Relaxed point defects in GaAlSe3 (Cc)

Each is one defect in a periodic cell, named by the atoms that it adds and removes. Nearby atoms may have rearranged, and its site needn't be the most stable one. Unless it was free, the lattice is the bulk crystal's, which may come from another functional.

Cr in place of one Al atom (Al9CrGa10Se30, charge +3, atomic moments summing to 1.9 μB), relaxed in r2SCAN+rVV10:
50
Lattice="-8.7589 0 6.3361 7.9195 5.8582 6.2804 -7.9195 5.8582 -6.2804" pbc="T T T"
Al -5.462 4.895 -3.099
Se -3.27 8.722 -2.424
Se -9.944 4.968 -2.261
Se -3.264 4.969 -2.28
Se -6.784 6.801 -2.341
Ga -6.661 2.88 0.048
Ga -3.313 8.734 0.04
Ga 0.007 2.841 0.055
Al -13.16 6.831 0.075
Al -6.503 6.804 0.086
Se -4.299 3.001 0.709
Se -0.957 8.891 0.701
Se -14.464 4.92 0.817
Se -7.812 4.898 0.814
Se -1.089 4.937 0.832
Se -4.263 6.702 0.804
Se -7.596 8.855 0.768
Se -1.007 0.891 0.897
Se -10.962 6.743 0.872
Ga 2.32 2.913 3.146
Ga -1 8.886 3.148
Ga -11.055 2.968 3.241
Ga -4.381 2.973 3.158
Al -7.555 4.881 3.236
Cr -0.887 4.88 3.2
Ga -7.677 8.82 3.226
Al -4.226 10.759 3.191
Se -5.527 0.961 3.936
Se -8.7 2.852 3.946
Se -1.992 2.897 3.892
Se -2.103 6.799 3.929
Se 4.475 6.78 3.906
Se -5.314 8.713 3.885
Se 1.332 8.72 3.861
Se 1.234 4.925 3.979
Se -5.324 4.974 3.977
Se -8.859 6.802 3.964
Al 4.729 6.807 6.324
Ga -5.371 8.759 6.347
Ga -2.031 2.865 6.4
Al -1.904 6.831 6.386
Al -8.554 6.87 6.374
Se -6.396 2.997 7.047
Se -3.204 4.899 7.082
Se 3.424 4.889 7.052
Se -6.353 6.781 7.145
Se -3.031 8.871 7.061
Se 0.288 6.769 7.188
Al -2.953 4.887 9.502
Se -0.751 4.949 10.318

Cr in place of one Al atom (Al9CrGa10Se30, charge +1, atomic moments summing to 1.9 μB), relaxed in r2SCAN+rVV10:
50
Lattice="-8.7589 0 6.3361 7.9195 5.8582 6.2804 -7.9195 5.8582 -6.2804" pbc="T T T"
Al -5.409 4.877 -3.098
Se -3.274 8.724 -2.431
Se -6.759 6.767 -2.344
Se -9.965 4.882 -2.211
Se -3.27 4.863 -2.201
Ga -6.667 2.905 0.025
Ga -3.332 8.756 0.02
Al -13.133 6.843 0.069
Al -6.457 6.833 0.08
Se -4.305 3.011 0.712
Se -7.616 8.863 0.736
Se -0.971 8.89 0.689
Se -7.788 4.94 0.805
Se -14.453 4.952 0.824
Se -1.09 4.952 0.793
Se -1.008 0.976 0.938
Se -10.985 6.829 0.944
Se -4.296 6.832 0.923
Ga 2.32 2.883 3.122
Ga -4.404 2.95 3.145
Ga -1.003 8.868 3.124
Ga -11.058 2.955 3.195
Al -7.52 4.863 3.222
Cr -0.892 4.859 3.167
Ga -7.69 8.807 3.191
Al -4.201 10.725 3.184
Se -5.505 0.914 3.937
Se -8.7 2.844 3.901
Se -2.01 2.884 3.886
Se -8.842 6.772 3.947
Se -2.09 6.778 3.921
Se 4.498 6.757 3.905
Se -5.331 8.694 3.882
Se 1.329 8.724 3.856
Se 1.216 4.863 3.977
Se -5.365 4.857 4.091
Ga -8.752 2.852 6.337
Al 4.769 6.841 6.32
Ga -5.405 8.771 6.329
Ga -2.056 2.89 6.367
Al -1.885 6.848 6.374
Al -8.547 6.883 6.354
Se -6.395 3.004 7.033
Se 3.446 4.937 7.048
Se -3.053 8.873 7.029
Se -3.199 4.937 7.084
Se 0.277 6.838 7.208
Se -6.4 6.854 7.223
Al -2.92 4.874 9.5
Se -0.766 4.864 10.368

Cr in place of one Al atom (Al9CrGa10Se30, charge -1, atomic moments summing to 3.3 μB), relaxed in r2SCAN+rVV10:
50
Lattice="-8.7589 0 6.3361 7.9195 5.8582 6.2804 -7.9195 5.8582 -6.2804" pbc="T T T"
Al -5.44 4.845 -3.11
Se -6.712 6.767 -2.378
Se -3.197 8.69 -2.432
Se -9.916 4.936 -2.233
Se -3.298 4.852 -2.229
Ga -6.658 2.895 0.017
Ga -0.012 2.958 -0.009
Al -6.472 6.858 0.036
Ga -3.314 8.771 0.009
Al -13.164 6.855 0.081
Se -4.309 2.99 0.731
Se -1.159 4.949 0.683
Se -7.659 8.852 0.736
Se -0.973 8.858 0.728
Se -14.472 4.941 0.813
Se -7.773 4.946 0.787
Se -0.968 0.998 0.861
Se -4.326 6.861 0.908
Se -11.028 6.848 0.975
Ga -4.326 2.934 3.193
Ga -11.041 2.955 3.192
Ga 2.342 2.98 3.173
Cr -0.809 4.843 3.202
Al -7.502 4.857 3.202
Ga -7.698 8.812 3.175
Ga -1.084 8.812 3.196
Al -4.159 10.744 3.225
Se -5.508 0.91 3.946
Se -8.68 2.843 3.862
Se -2.002 2.774 3.879
Se -8.808 6.767 3.931
Se 4.513 6.757 3.902
Se -5.344 8.726 3.885
Se 1.302 8.701 3.855
Se -2.231 6.85 3.951
Se -5.348 4.857 4.058
Se 1.358 4.792 4.215
Ga -2.104 2.879 6.292
Al 4.786 6.844 6.322
Al -1.899 6.874 6.301
Ga -5.422 8.754 6.332
Al -8.597 6.824 6.359
Se -6.407 3.004 7.049
Se -3.076 8.877 7.038
Se 3.479 4.947 7.091
Se -3.181 4.95 7.086
Se -6.432 6.841 7.219
Se 0.251 6.85 7.192
Al -2.911 4.862 9.495
Se -0.762 4.867 10.369

Cr in place of one Al atom (Al9CrGa10Se30, charge -3, atomic moments summing to 3.3 μB), relaxed in r2SCAN+rVV10:
50
Lattice="-8.7589 0 6.3361 7.9195 5.8582 6.2804 -7.9195 5.8582 -6.2804" pbc="T T T"
Al -5.452 4.855 -3.084
Se -6.755 6.706 -2.352
Se -3.227 8.71 -2.429
Se -3.29 4.848 -2.249
Se -9.899 4.878 -2.205
Ga -3.266 8.772 -0.087
Ga -6.639 2.894 0.033
Ga 0.037 3 0.046
Al -6.432 6.875 -0.001
Al -13.17 6.848 0.104
Se -1.173 4.984 0.642
Se -7.669 8.85 0.688
Se -0.963 0.998 0.823
Se -4.302 2.981 0.779
Se -14.464 4.919 0.829
Se -7.742 4.96 0.787
Se -0.952 8.844 0.78
Se -4.31 6.915 0.928
Se -11.034 6.804 1.005
Ga 1.219 3.166 2.87
Cr -0.627 4.818 3.134
Ga -7.68 8.831 3.135
Ga -11.007 2.94 3.213
Al -7.504 4.876 3.196
Ga -1.058 8.744 3.237
Al -4.125 10.73 3.225
Ga -4.333 2.899 3.263
Se -2.037 2.812 3.907
Se -8.66 2.879 3.874
Se -8.774 6.798 3.933
Se 4.557 6.752 3.895
Se -5.325 8.722 3.881
Se 1.338 8.676 3.877
Se -5.517 0.856 3.966
Se -5.336 4.884 4.004
Se -2.132 6.733 3.952
Se 1.569 5.005 4.273
Ga -2.148 2.847 6.293
Al -1.874 6.814 6.31
Al 4.788 6.851 6.312
Ga -5.413 8.741 6.33
Al -8.584 6.824 6.375
Se -6.35 3.013 6.966
Se -3.065 8.825 7.044
Se -3.161 4.93 7.146
Se 3.529 4.941 7.107
Se -6.419 6.84 7.244
Se 0.254 6.878 7.246
Al -2.891 4.775 9.58
Se -0.686 4.914 10.337

Cr in place of one Al atom (Al9CrGa10Se30, charge -2, atomic moments summing to 3.8 μB), relaxed in r2SCAN+rVV10:
50
Lattice="-8.7589 0 6.3361 7.9195 5.8582 6.2804 -7.9195 5.8582 -6.2804" pbc="T T T"
Al -5.455 4.84 -3.103
Se -6.713 6.775 -2.396
Se -3.154 8.664 -2.419
Se -3.311 4.842 -2.221
Se -9.908 4.951 -2.246
Ga -6.658 2.898 0.026
Al -6.475 6.878 0.009
Ga -3.302 8.776 0.009
Al -13.176 6.825 0.091
Se -1.142 4.952 0.685
Se -7.686 8.862 0.692
Se -0.971 1.009 0.841
Se -4.317 2.987 0.763
Se -14.487 4.915 0.818
Se -7.77 4.962 0.777
Se -0.971 8.838 0.76
Se -4.335 6.868 0.899
Se -11.053 6.821 1.02
Ga -7.688 8.834 3.136
Ga -4.326 2.902 3.241
Ga -11.029 2.959 3.192
Ga 2.367 3.014 3.177
Al -7.499 4.876 3.194
Cr -0.813 4.886 3.222
Ga -1.115 8.783 3.234
Al -4.153 10.745 3.227
Se -8.669 2.863 3.848
Se -2.034 2.763 3.894
Se -8.773 6.793 3.939
Se 4.52 6.772 3.899
Se -5.338 8.724 3.872
Se 1.286 8.7 3.869
Se -5.54 0.872 3.962
Se -5.35 4.856 4.048
Se -2.285 6.841 3.958
Se 1.494 4.874 4.125
Ga -2.15 2.84 6.272
Ga -8.765 2.982 6.325
Al -1.907 6.854 6.287
Al 4.779 6.857 6.319
Ga -5.419 8.741 6.323
Al -8.587 6.802 6.382
Se -6.401 2.974 7.036
Se -3.073 8.867 7.033
Se -3.185 4.939 7.1
Se 3.48 4.95 7.09
Se -6.419 6.844 7.238
Se 0.243 6.852 7.189
Al -2.919 4.857 9.504
Se -0.76 4.878 10.357

Cr in place of one Al atom (Al9CrGa10Se30, atomic moments summing to 2.6 μB), relaxed in r2SCAN+rVV10:
50
Lattice="-8.7589 0 6.3361 7.9195 5.8582 6.2804 -7.9195 5.8582 -6.2804" pbc="T T T"
Al -5.417 4.887 -3.094
Se -6.736 6.791 -2.359
Se -3.269 8.726 -2.429
Se -9.947 4.923 -2.241
Se -3.282 4.87 -2.185
Ga -6.653 2.904 0.027
Ga -3.322 8.754 0.022
Al -13.127 6.834 0.079
Al -6.462 6.85 0.06
Se -4.297 2.994 0.725
Se -1.054 4.865 0.692
Se -0.975 8.821 0.734
Se -7.636 8.863 0.73
Se -14.454 4.944 0.827
Se -7.783 4.946 0.785
Se -0.976 0.954 0.881
Se -4.311 6.841 0.929
Se -10.986 6.854 0.962
Ga 2.308 2.965 3.124
Cr -0.93 4.903 3.138
Ga -4.376 2.942 3.17
Ga -11.06 2.967 3.213
Al -7.517 4.855 3.202
Ga -7.696 8.807 3.178
Ga -1.042 8.834 3.191
Al -4.19 10.734 3.196
Se -8.687 2.821 3.835
Se -5.51 0.909 3.947
Se -2.019 2.839 3.866
Se -8.826 6.764 3.937
Se 4.498 6.761 3.908
Se -5.338 8.708 3.882
Se 1.323 8.738 3.862
Se 1.214 4.865 4.026
Se -2.153 6.838 4.037
Se -5.365 4.86 4.071
Ga -8.723 2.839 6.277
Ga -2.083 2.904 6.313
Al 4.781 6.832 6.322
Ga -5.412 8.763 6.33
Al -8.554 6.817 6.355
Al -1.883 6.886 6.412
Se -6.382 2.991 7.017
Se 3.453 4.933 7.058
Se -3.191 4.958 7.102
Se -3.07 8.896 7.058
Se -6.401 6.846 7.224
Se 0.295 6.84 7.211
Al -2.919 4.871 9.51
Se -0.769 4.852 10.384

Cr in place of one Al atom (Al9CrGa10Se30, charge +1, atomic moments summing to 1.9 μB), relaxed in HSE06:
50
Lattice="-8.7589 0 6.3361 7.9195 5.8582 6.2804 -7.9195 5.8582 -6.2804" pbc="T T T"
Al -5.406 4.868 -3.106
Se -3.275 8.73 -2.421
Se -6.746 6.757 -2.347
Se -9.969 4.878 -2.206
Se -3.279 4.86 -2.201
Ga -6.667 2.916 0.032
Ga -3.335 8.756 0.03
Al -6.453 6.835 0.074
Al -13.127 6.862 0.067
Se -4.306 3.004 0.72
Se -7.636 8.844 0.74
Se -0.972 8.889 0.687
Se -14.429 4.963 0.818
Se -7.785 4.951 0.802
Se -1.063 4.97 0.789
Se -1.01 0.982 0.939
Se -4.304 6.835 0.928
Se -10.992 6.826 0.957
Ga 2.327 2.869 3.114
Ga -1.016 8.866 3.121
Ga -11.061 2.957 3.198
Ga -4.416 2.953 3.151
Cr -0.896 4.846 3.175
Al -7.509 4.852 3.215
Ga -7.689 8.817 3.193
Al -4.195 10.711 3.182
Se -5.485 0.903 3.936
Se -8.701 2.846 3.897
Se -2.028 2.871 3.903
Se -8.814 6.769 3.928
Se -2.096 6.779 3.921
Se 4.518 6.753 3.9
Se -5.335 8.695 3.89
Se 1.31 8.736 3.865
Se 1.217 4.845 3.974
Se -5.369 4.858 4.104
Ga -8.762 2.859 6.331
Al -8.54 6.896 6.335
Al 4.779 6.851 6.312
Ga -5.411 8.766 6.332
Ga -2.075 2.888 6.374
Al -1.884 6.85 6.369
Se -6.407 3.014 7.028
Se 3.468 4.949 7.048
Se -3.06 8.86 7.034
Se -3.197 4.944 7.08
Se -6.409 6.848 7.221
Se 0.273 6.846 7.2
Al -2.916 4.868 9.492
Se -0.777 4.864 10.374

Cr in place of one Al atom (Al9CrGa10Se30, atomic moments summing to 2.7 μB), relaxed in HSE06:
50
Lattice="-8.7589 0 6.3361 7.9195 5.8582 6.2804 -7.9195 5.8582 -6.2804" pbc="T T T"
Al -5.418 4.88 -3.097
Se -6.727 6.789 -2.363
Se -3.277 8.731 -2.426
Se -9.947 4.931 -2.245
Se -3.294 4.864 -2.18
Ga -6.649 2.908 0.024
Ga -3.325 8.753 0.025
Al -13.119 6.839 0.076
Al -6.462 6.854 0.054
Se -4.298 2.99 0.731
Se -1.042 4.87 0.689
Se -0.98 8.81 0.738
Se -7.648 8.857 0.724
Se -7.77 4.949 0.783
Se -14.441 4.952 0.827
Se -0.979 0.96 0.885
Se -4.323 6.848 0.931
Se -10.988 6.865 0.966
Ga 2.305 2.961 3.114
Cr -0.922 4.884 3.148
Ga -4.383 2.932 3.173
Ga -11.062 2.97 3.219
Al -7.515 4.852 3.196
Ga -7.694 8.811 3.17
Ga -1.053 8.836 3.193
Al -4.182 10.729 3.196
Se -8.688 2.827 3.838
Se -5.502 0.899 3.949
Se -2.03 2.82 3.864
Se -8.809 6.768 3.93
Se 4.516 6.761 3.913
Se -5.344 8.718 3.886
Se 1.311 8.743 3.862
Se 1.223 4.858 4.024
Se -2.148 6.841 4.043
Se -5.375 4.845 4.075
Ga -8.728 2.841 6.276
Ga -2.092 2.91 6.303
Al -8.552 6.818 6.344
Al 4.787 6.839 6.324
Ga -5.415 8.766 6.332
Al -1.88 6.896 6.411
Se -6.386 2.985 7.012
Se 3.472 4.938 7.062
Se -3.18 4.964 7.101
Se -3.075 8.893 7.068
Se 0.292 6.85 7.208
Se -6.41 6.852 7.221
Al -2.921 4.866 9.508
Se -0.783 4.838 10.391

Cr in place of one Al atom (Al9CrGa10Se30, charge -1, atomic moments summing to 3.3 μB), relaxed in HSE06:
50
Lattice="-8.7589 0 6.3361 7.9195 5.8582 6.2804 -7.9195 5.8582 -6.2804" pbc="T T T"
Al -5.437 4.85 -3.109
Se -6.717 6.761 -2.378
Se -3.207 8.695 -2.43
Se -3.306 4.844 -2.217
Se -9.918 4.944 -2.237
Ga -6.656 2.895 0.017
Ga -0.02 2.962 -0.008
Al -6.459 6.865 0.029
Ga -3.317 8.774 0.009
Al -13.161 6.858 0.082
Se -1.165 4.96 0.645
Se -4.311 2.986 0.745
Se -7.68 8.835 0.733
Se -0.984 8.842 0.748
Se -14.461 4.944 0.816
Se -7.752 4.954 0.777
Se -0.977 1.009 0.869
Se -4.325 6.869 0.918
Se -11.037 6.854 0.989
Ga -4.33 2.933 3.204
Ga -11.04 2.953 3.211
Ga 2.34 2.964 3.168
Cr -0.771 4.843 3.173
Al -7.499 4.851 3.19
Ga -7.698 8.815 3.17
Ga -1.099 8.807 3.211
Al -4.154 10.736 3.219
Se -5.495 0.9 3.948
Se -8.676 2.849 3.872
Se -2.005 2.785 3.878
Se 4.528 6.749 3.898
Se -8.785 6.767 3.927
Se -2.239 6.837 3.944
Se -5.348 8.727 3.883
Se 1.288 8.721 3.858
Se -5.359 4.852 4.066
Se 1.388 4.764 4.231
Ga -2.122 2.878 6.286
Al -1.901 6.887 6.289
Al 4.79 6.855 6.315
Ga -5.429 8.757 6.328
Al -8.593 6.828 6.352
Se -6.414 2.995 7.046
Se -3.168 4.96 7.082
Se 3.497 4.956 7.087
Se -3.09 8.865 7.06
Se -6.438 6.85 7.218
Se 0.238 6.858 7.191
Al -2.91 4.855 9.49
Se -0.771 4.862 10.371

Cr in place of one Al atom (Al9CrGa10Se30, charge -2, atomic moments summing to 3.9 μB), relaxed in HSE06:
50
Lattice="-8.7589 0 6.3361 7.9195 5.8582 6.2804 -7.9195 5.8582 -6.2804" pbc="T T T"
Al -5.455 4.832 -3.101
Se -6.698 6.773 -2.402
Se -3.159 8.666 -2.426
Se -9.908 4.956 -2.251
Se -3.32 4.837 -2.214
Ga -6.659 2.894 0.02
Al -6.469 6.889 0
Ga -3.307 8.778 0
Al -13.178 6.828 0.085
Se -1.135 4.965 0.659
Se -7.688 8.861 0.693
Se -0.974 1.021 0.841
Se -4.326 2.974 0.77
Se -14.47 4.914 0.821
Se -7.742 4.966 0.776
Se -0.984 8.824 0.771
Se -4.342 6.88 0.904
Se -11.069 6.834 1.025
Ga -7.704 8.832 3.133
Ga -4.336 2.901 3.245
Ga -11.031 2.955 3.21
Ga 2.364 3.02 3.182
Al -7.5 4.865 3.192
Cr -0.785 4.882 3.214
Ga -1.125 8.779 3.242
Al -4.145 10.742 3.217
Se -2.054 2.757 3.904
Se -8.672 2.861 3.858
Se -8.761 6.786 3.934
Se 4.537 6.759 3.895
Se -5.358 8.741 3.867
Se 1.276 8.699 3.866
Se -5.531 0.863 3.956
Se -2.284 6.835 3.954
Se -5.361 4.85 4.054
Se 1.528 4.873 4.15
Ga -2.154 2.842 6.275
Ga -8.766 2.993 6.329
Al -1.909 6.868 6.276
Al 4.785 6.862 6.313
Ga -5.424 8.739 6.318
Al -8.58 6.808 6.375
Se -6.402 2.967 7.043
Se -3.169 4.947 7.096
Se 3.496 4.955 7.084
Se -3.088 8.858 7.06
Se -6.423 6.85 7.242
Se 0.23 6.858 7.185
Al -2.913 4.846 9.498
Se -0.764 4.873 10.362

Cr in place of one Al atom (Al9CrGa10Se30, charge -3, atomic moments summing to 3.3 μB), relaxed in HSE06:
50
Lattice="-8.7589 0 6.3361 7.9195 5.8582 6.2804 -7.9195 5.8582 -6.2804" pbc="T T T"
Al -5.445 4.844 -3.079
Se -3.195 8.708 -2.429
Se -6.751 6.685 -2.341
Se -3.291 4.835 -2.245
Se -9.901 4.876 -2.2
Ga -3.265 8.774 -0.092
Ga -6.64 2.896 0.025
Ga 0.034 3.014 0.044
Al -6.423 6.874 0.003
Al -13.17 6.846 0.096
Se -1.174 5 0.615
Se -7.672 8.839 0.689
Se -0.959 1.018 0.827
Se -4.308 2.97 0.776
Se -14.456 4.919 0.836
Se -7.725 4.961 0.79
Se -0.952 8.837 0.783
Se -4.312 6.928 0.94
Se -11.044 6.813 1.007
Ga 1.187 3.152 2.87
Cr -0.655 4.847 3.15
Ga -7.683 8.829 3.129
Ga -11.007 2.936 3.21
Al -7.501 4.872 3.195
Ga -1.055 8.752 3.233
Al -4.116 10.721 3.215
Ga -4.348 2.894 3.256
Se -2.068 2.785 3.914
Se -8.665 2.887 3.875
Se -8.765 6.8 3.926
Se 4.572 6.752 3.9
Se -5.334 8.727 3.882
Se 1.339 8.671 3.875
Se -5.502 0.843 3.96
Se -5.345 4.873 4.012
Se -2.169 6.777 3.965
Se 1.589 4.98 4.266
Ga -2.149 2.844 6.293
Al -1.872 6.829 6.311
Al 4.797 6.852 6.314
Ga -5.416 8.744 6.329
Al -8.581 6.829 6.361
Se -6.354 3.002 6.961
Se -3.071 8.824 7.048
Se 3.54 4.941 7.103
Se -3.135 4.933 7.152
Se -6.423 6.846 7.233
Se 0.244 6.896 7.258
Al -2.879 4.776 9.586
Se -0.678 4.905 10.337

Cr in place of one Al atom (Al9CrGa10Se30, charge +3, atomic moments summing to 1.9 μB), relaxed in HSE06:
50
Lattice="-8.7589 0 6.3361 7.9195 5.8582 6.2804 -7.9195 5.8582 -6.2804" pbc="T T T"
Al -5.458 4.884 -3.097
Se -6.772 6.794 -2.354
Se -3.251 8.724 -2.417
Se -9.929 5.011 -2.329
Se -3.275 4.971 -2.259
Ga 0.021 2.874 0.033
Ga -3.309 8.737 0.04
Ga -6.664 2.875 0.062
Al -13.151 6.827 0.086
Al -6.533 6.801 0.068
Se -4.289 2.977 0.726
Se -0.965 8.86 0.714
Se -0.972 0.845 0.795
Se -14.455 4.92 0.826
Se -7.822 4.902 0.797
Se -1.064 4.934 0.828
Se -4.275 6.67 0.76
Se -7.616 8.846 0.776
Se -10.978 6.751 0.907
Ga 2.341 2.902 3.141
Ga -11.049 2.98 3.24
Ga -4.385 2.969 3.171
Al -7.546 4.9 3.211
Cr -0.896 4.861 3.229
Ga -7.681 8.835 3.236
Ga -0.994 8.875 3.161
Al -4.233 10.776 3.19
Se -5.53 0.965 3.95
Se -8.689 2.873 3.928
Se -2.019 2.855 3.924
Se -5.314 4.998 3.931
Se -2.109 6.824 3.95
Se 4.477 6.79 3.902
Se -5.32 8.739 3.895
Se 1.328 8.724 3.882
Se 1.234 4.877 4.001
Se -8.838 6.815 3.959
Al 4.719 6.796 6.31
Ga -2.059 2.858 6.407
Al -1.889 6.837 6.397
Al -8.535 6.856 6.366
Ga -5.385 8.747 6.359
Se -6.389 2.998 7.049
Se -3.203 4.909 7.085
Se 3.421 4.883 7.053
Se -3.045 8.863 7.064
Se -6.367 6.79 7.171
Se 0.28 6.788 7.217
Al -2.958 4.897 9.497
Se -0.763 4.974 10.323
